Relaxed structures: Pbcn Rh2O3(001) on Ia-3 Sc2O3(110)

2 cells of Rh2O3(001) on 1 of Sc2O3(110), with [110] along [1-1-1]; the film is strained by −3.9% and −5.0% in the plane and +4.0% along its normal. The learned potential PET-MAD placed the film on the substrate, for up to three pairs of terminations. DFT then relaxed up to 6 Å on each side of the interface, with the rest of the substrate held and the rest of the film rigid, and the same atoms of each slab alone.

The interface (180 O, 72 Rh and 48 Sc atoms), relaxed in r2SCAN+rVV10:
300
Lattice="8.5228 0 0 -2.8409 8.0354 0 0 0 60.48" pbc="T T F"
O 5.066 3.939 7.272
O 7.678 1.97 7.353
O 3.161 1.71 7.505
Sc 1.154 2.233 7.526
O 2.603 6.439 7.487
Sc 7.046 3.997 7.695
Sc 1.405 8.003 7.708
O 0.702 4.106 7.835
Sc 4.493 5.791 7.861
O -1.932 6.009 7.855
Sc 4.391 2.844 8.866
O 0.416 7.025 9.101
O 5.226 0.878 9.159
O 0.933 1.186 9.181
Sc 1.641 5.304 9.176
Sc 7.297 1.265 9.258
O 3.645 4.728 9.405
O 4.749 7.262 9.419
O 6.461 3.25 9.462
Sc -1.66 7.117 9.508
O 3.503 2.229 10.739
O 0.826 4.019 10.665
Sc 4.036 0.143 10.802
O 6.346 5.679 10.949
Sc 1.421 2.01 11.04
Sc 4.25 6.023 11.024
O 2.167 6.352 11.064
O 7.85 1.783 11.264
Sc -1.213 3.865 11.263
O -0.802 8.019 11.334
Sc 1.623 4.879 12.486
O 4.864 0.724 12.576
O 3.78 4.787 12.645
O 4.864 7.308 12.571
Sc 4.059 2.727 12.735
Sc -1.623 6.744 12.735
O 6.095 3.15 12.825
O 1.902 2.818 12.893
O -0.413 5.013 12.898
Sc 6.9 1.148 12.983
O 1.902 5.987 14.226
Sc 4.059 6.17 14.226
O -0.671 7.935 14.152
O -0.413 2.155 14.401
Sc 4.261 0 14.474
Sc -1.421 4.018 14.474
O 6.095 5.88 14.548
Sc 1.623 1.865 14.723
O 3.78 2.048 14.723
O 6.353 0.101 14.796
Sc -1.218 6.888 15.966
O 6.095 3.023 16.05
O -0.413 4.885 16.124
O 3.78 5.217 16.056
Sc 7.305 1.291 16.214
Sc 1.623 5.309 16.214
O 1.902 3.248 16.304
O 0.818 0.727 16.378
O 0.818 7.311 16.372
Sc 4.059 3.157 16.462
O 3.659 8.032 17.632
Sc 6.9 4.161 17.705
O -2.17 6.255 17.705
O 3.512 1.679 17.88
Sc 1.421 2.009 17.954
O -0.671 2.338 18.027
Sc 4.261 6.027 17.954
O 2.17 5.798 18.202
Sc 1.623 7.892 18.202
O 4.864 4.021 18.276
Sc 7.305 0.861 19.445
O 2.023 3.291 19.53
O -0.818 4.742 19.535
O 0.939 0.77 19.604
Sc 4.059 2.727 19.693
Sc -1.623 6.744 19.693
O 0.413 7.168 19.783
O 5.269 0.995 19.857
Sc 1.218 5.165 19.942
O 4.743 6.836 19.852
O 5.01 3.917 21.111
O 7.584 1.969 21.185
Sc 1.218 2.152 21.185
Sc 4.261 0 21.433
Sc -1.421 4.018 21.433
O 2.428 6.173 21.359
O 3.254 1.862 21.507
Sc 4.464 5.883 21.681
O -1.902 6.066 21.682
O 0.671 4.119 21.755
Sc 4.448 2.872 22.89
O 0.941 1.195 22.995
O 0.405 7.052 23.006
O 5.278 0.854 23.07
Sc 7.305 1.265 23.141
Sc 1.613 5.322 23.19
O 4.762 7.261 23.22
O 6.485 3.287 23.324
O 3.629 4.746 23.3
Sc -1.627 7.189 23.383
O 3.484 2.204 24.555
Sc 4.065 0.142 24.675
O 0.739 4.099 24.717
O 6.403 5.688 24.841
Sc 1.418 2.045 24.928
Sc 4.203 6.059 24.935
O 2.139 6.37 24.985
O 7.841 1.783 25.106
Sc -1.285 3.819 25.126
O 2.019 0.031 25.255
O 3.722 4.738 26.326
O 4.867 7.379 26.34
O 4.878 0.787 26.476
Sc 4.088 2.794 26.472
Sc 1.711 4.808 26.462
Sc -1.72 6.825 26.487
O 1.987 2.808 26.691
O 6.205 3.148 26.72
Sc 6.811 1.101 26.754
O -0.251 5.523 27.306
O -1.824 7.692 28.329
O 4.159 3.051 28.546
O 1.744 4.845 28.835
O 7.189 0.957 28.901
O 4.196 6.129 28.944
O 1.326 2.127 29.079
Rh -0.2 5.243 29.288
Rh 5.284 4.454 29.417
Rh 2.357 0.464 29.457
Rh 5.241 1.367 29.587
Rh 2.464 6.462 29.718
Rh 5.4 7.392 29.726
Rh -0.425 2.514 29.799
Rh 2.637 3.305 29.812
O -1.999 5.795 30.215
O 0.506 6.912 30.181
O 6.196 2.955 30.309
O 3.573 1.675 30.513
O 5.553 0.082 30.969
O 1.21 0.178 31.021
O -0.171 4.19 30.996
O 4.108 4.203 30.99
O 2.203 5.776 31.717
O 4.759 6.99 31.711
O 7.886 1.762 31.752
O 1.905 3.013 31.79
Rh 6.831 3.384 32.241
Rh -1.879 6.538 32.205
Rh 1.151 7.381 32.213
Rh 3.789 2.533 32.312
Rh 6.635 0.488 32.57
Rh 1.146 1.376 32.584
Rh 0.941 4.532 32.579
Rh 3.994 5.398 32.562
O 3.025 0.902 33.107
O 5.569 2.121 33.104
O 5.872 4.937 33.082
O -0.122 6.155 33.086
O -0.547 3.729 33.814
O 3.73 3.741 33.849
O -1.97 7.725 33.804
O 2.293 7.729 33.795
O 7.279 0.917 34.523
O 1.292 2.128 34.521
O 1.597 4.934 34.523
O 4.133 6.145 34.521
Rh 2.365 0.518 35.042
Rh 5.403 1.375 35.039
Rh 5.206 4.535 35.042
Rh -0.279 5.393 35.039
Rh -0.48 2.531 35.384
Rh 2.557 3.386 35.384
Rh 2.361 6.549 35.384
Rh 5.398 7.404 35.384
O 3.632 1.776 35.901
O 6.168 2.99 35.902
O 6.473 5.794 35.901
O 0.487 7.008 35.902
O 1.206 0.181 36.606
O 5.466 0.185 36.617
O -0.216 4.203 36.617
O 4.047 4.199 36.606
O 7.892 1.779 37.321
O 1.905 2.989 37.321
O 2.21 5.797 37.321
O 4.746 7.006 37.321
Rh 3.781 2.527 37.839
Rh 6.819 3.387 37.842
Rh -1.901 6.545 37.839
Rh 1.137 7.405 37.842
Rh 6.628 0.521 38.179
Rh 1.142 1.373 38.181
Rh 0.947 4.538 38.179
Rh 3.983 5.391 38.181
O 3.016 0.914 38.7
O 5.552 2.127 38.7
O 5.857 4.932 38.7
O -0.13 6.145 38.7
O -0.542 3.72 39.404
O 3.715 3.72 39.41
O -1.966 7.738 39.41
O 2.299 7.737 39.404
O 7.279 0.917 40.117
O 1.292 2.128 40.116
O 1.597 4.934 40.117
O 4.133 6.145 40.116
Rh 2.365 0.518 40.637
Rh 5.403 1.375 40.634
Rh 5.206 4.535 40.637
Rh -0.279 5.393 40.634
Rh -0.48 2.531 40.978
Rh 2.557 3.386 40.978
Rh 2.361 6.549 40.978
Rh 5.398 7.404 40.978
O 3.632 1.776 41.496
O 6.168 2.99 41.497
O 6.473 5.794 41.496
O 0.487 7.008 41.497
O 1.206 0.181 42.2
O 5.466 0.185 42.211
O -0.216 4.203 42.211
O 4.047 4.199 42.2
O 7.892 1.779 42.916
O 1.905 2.989 42.915
O 2.21 5.797 42.916
O 4.746 7.006 42.915
Rh 3.781 2.527 43.434
Rh 6.819 3.387 43.436
Rh -1.901 6.545 43.434
Rh 1.137 7.405 43.436
Rh 6.628 0.521 43.773
Rh 1.142 1.373 43.776
Rh 0.947 4.538 43.773
Rh 3.983 5.391 43.776
O 3.016 0.914 44.295
O 5.552 2.127 44.294
O 5.857 4.932 44.295
O -0.13 6.145 44.294
O -0.542 3.72 44.998
O 3.715 3.72 45.005
O -1.966 7.738 45.005
O 2.299 7.737 44.998
O 7.279 0.917 45.712
O 1.292 2.128 45.71
O 1.597 4.934 45.712
O 4.133 6.145 45.71
Rh 2.365 0.518 46.232
Rh 5.403 1.375 46.229
Rh 5.206 4.535 46.232
Rh -0.279 5.393 46.229
Rh -0.48 2.531 46.573
Rh 2.557 3.386 46.573
Rh 2.361 6.549 46.573
Rh 5.398 7.404 46.573
O 3.632 1.776 47.091
O 6.168 2.99 47.091
O 6.473 5.794 47.091
O 0.487 7.008 47.091
O 1.201 0.183 47.78
O 5.48 0.187 47.792
O -0.202 4.205 47.792
O 4.042 4.2 47.78
O 7.879 1.775 48.518
O 1.891 2.985 48.518
O 2.198 5.793 48.518
O 4.732 7.003 48.518
Rh 3.775 2.513 49.017
Rh 6.809 3.403 49.014
Rh -1.907 6.531 49.017
Rh 1.127 7.421 49.014
Rh 6.602 0.528 49.39
Rh 1.134 1.359 49.377
Rh 0.92 4.546 49.39
Rh 3.975 5.377 49.377
O 5.559 2.156 49.827
O -0.123 6.174 49.827
O 3.009 0.913 49.856
O 5.849 4.93 49.856
O 3.69 3.698 50.572
O -0.615 3.792 50.61
O -1.992 7.716 50.572
O 2.226 7.809 50.61
O 7.223 0.923 51.342
O 1.287 2.124 51.251
O 1.541 4.941 51.342
O 4.128 6.142 51.251
Rh 5.331 1.353 51.941
Rh -0.351 5.37 51.941
Rh 2.304 0.5 51.969
Rh 5.145 4.518 51.969
Rh -0.45 2.614 52.098
Rh 2.391 6.632 52.098
Rh 2.534 3.413 52.161
Rh 5.374 7.43 52.161
O 3.553 1.765 52.711
O 6.157 2.954 52.709
O 6.394 5.783 52.711
O 0.476 6.971 52.709
O 0.828 0.557 53.218
O 3.669 4.575 53.218

The strained slab of Pbcn Rh2O3(001) alone (108 O and 72 Rh atoms), relaxed in r2SCAN+rVV10:
180
Lattice="8.5228 0 0 -2.8409 8.0354 0 0 0 38.4" pbc="T T F"
O 4.027 3.239 6.821
O -1.641 7.24 6.83
O 1.29 2.051 7.347
O 4.13 6.07 7.349
O 7.225 0.852 7.358
O 1.537 4.874 7.359
Rh 2.329 0.405 7.865
Rh 5.293 1.235 7.944
Rh 5.163 4.425 7.863
Rh -0.399 5.262 7.947
Rh -0.474 2.427 8.132
Rh 2.552 3.308 8.098
Rh 2.364 6.446 8.134
Rh 5.397 7.321 8.102
O 6.14 2.903 8.684
O 0.458 6.921 8.69
O 3.569 1.694 8.799
O 6.404 5.706 8.81
O 1.164 0.145 9.433
O 5.483 0.054 9.418
O -0.195 4.072 9.414
O 4.005 4.164 9.434
O 7.837 1.725 10.165
O 1.855 2.95 10.159
O 2.155 5.741 10.168
O 4.696 6.969 10.163
Rh 6.78 3.337 10.648
Rh 3.732 2.498 10.664
Rh -1.95 6.516 10.668
Rh 1.098 7.354 10.65
Rh 6.582 0.462 11.001
Rh 1.096 1.344 10.995
Rh 0.9 4.478 11.001
Rh 3.936 5.361 10.997
O 2.977 0.876 11.512
O 5.507 2.094 11.508
O 5.818 4.894 11.513
O -0.175 6.111 11.51
O -0.603 3.682 12.228
O 3.666 3.686 12.247
O -2.016 7.705 12.248
O 2.24 7.701 12.229
O 7.225 0.879 12.942
O 1.238 2.09 12.94
O 1.543 4.897 12.942
O 4.079 6.108 12.94
Rh 2.311 0.48 13.461
Rh 5.349 1.337 13.458
Rh 5.152 4.498 13.461
Rh -0.333 5.355 13.458
Rh -0.534 2.494 13.803
Rh 2.503 3.348 13.803
Rh 2.307 6.512 13.803
Rh 5.344 7.366 13.803
O 3.578 1.739 14.32
O 6.114 2.953 14.321
O 6.419 5.756 14.32
O 0.433 6.971 14.321
O 1.152 0.144 15.024
O 5.412 0.148 15.036
O -0.27 4.166 15.036
O 3.993 4.161 15.024
O 7.838 1.741 15.74
O 1.851 2.951 15.74
O 2.156 5.759 15.74
O 4.692 6.969 15.74
Rh 3.727 2.489 16.258
Rh 6.765 3.349 16.261
Rh -1.955 6.507 16.258
Rh 1.083 7.367 16.261
Rh 6.575 0.483 16.598
Rh 1.088 1.335 16.6
Rh 0.893 4.501 16.598
Rh 3.929 5.353 16.6
O 2.962 0.876 17.119
O 5.498 2.09 17.119
O 5.803 4.894 17.119
O -0.183 6.108 17.119
O -0.596 3.682 17.823
O 3.661 3.683 17.829
O -2.02 7.7 17.829
O 2.245 7.7 17.823
O 7.225 0.879 18.536
O 1.238 2.09 18.535
O 1.543 4.897 18.536
O 4.079 6.108 18.535
Rh 2.311 0.48 19.056
Rh 5.349 1.337 19.053
Rh 5.152 4.498 19.056
Rh -0.333 5.355 19.053
Rh -0.534 2.494 19.397
Rh 2.503 3.348 19.397
Rh 2.307 6.512 19.397
Rh 5.344 7.366 19.397
O 3.578 1.739 19.915
O 6.114 2.953 19.916
O 6.419 5.756 19.915
O 0.433 6.971 19.916
O 1.152 0.144 20.619
O 5.412 0.148 20.63
O -0.27 4.166 20.63
O 3.993 4.161 20.619
O 7.838 1.741 21.335
O 1.851 2.951 21.334
O 2.156 5.759 21.335
O 4.692 6.969 21.334
Rh 3.727 2.489 21.853
Rh 6.765 3.349 21.855
Rh -1.955 6.507 21.853
Rh 1.083 7.367 21.855
Rh 6.575 0.483 22.192
Rh 1.088 1.335 22.195
Rh 0.893 4.501 22.192
Rh 3.929 5.353 22.195
O 2.962 0.876 22.714
O 5.498 2.09 22.713
O 5.803 4.894 22.714
O -0.183 6.108 22.713
O -0.596 3.682 23.417
O 3.661 3.683 23.424
O -2.02 7.7 23.424
O 2.245 7.7 23.417
O 7.225 0.879 24.131
O 1.238 2.09 24.129
O 1.543 4.897 24.131
O 4.079 6.108 24.129
Rh 5.349 1.337 24.648
Rh -0.333 5.355 24.648
Rh 2.311 0.48 24.651
Rh 5.152 4.498 24.651
Rh -0.534 2.494 24.992
Rh 2.503 3.348 24.992
Rh 2.307 6.512 24.992
Rh 5.344 7.366 24.992
O 3.578 1.739 25.51
O 6.114 2.953 25.51
O 6.419 5.756 25.51
O 0.433 6.971 25.51
O 1.147 0.145 26.199
O 5.426 0.149 26.211
O -0.256 4.167 26.211
O 3.988 4.163 26.199
O 7.825 1.738 26.937
O 1.837 2.947 26.937
O 2.143 5.755 26.937
O 4.678 6.965 26.937
Rh 3.721 2.476 27.436
Rh 6.755 3.366 27.433
Rh -1.96 6.493 27.436
Rh 1.073 7.384 27.433
Rh 6.548 0.491 27.809
Rh 1.08 1.321 27.796
Rh 0.866 4.509 27.809
Rh 3.921 5.339 27.796
O 5.505 2.119 28.246
O -0.177 6.136 28.246
O 2.955 0.875 28.275
O 5.796 4.893 28.275
O 3.636 3.66 28.991
O -0.669 3.754 29.029
O -2.046 7.678 28.991
O 2.172 7.772 29.029
O 1.233 2.087 29.67
O 4.074 6.104 29.67
O 7.169 0.886 29.761
O 1.488 4.904 29.761
Rh 2.25 0.463 30.388
Rh 5.277 1.315 30.359
Rh 5.091 4.48 30.388
Rh -0.405 5.333 30.359
Rh -0.504 2.576 30.517
Rh 2.337 6.594 30.517
Rh 2.479 3.375 30.58
Rh 5.321 7.393 30.58
O 3.499 1.727 31.13
O 6.104 2.916 31.128
O 6.34 5.745 31.13
O 0.422 6.934 31.128
O 0.774 0.52 31.637
O 3.615 4.538 31.637
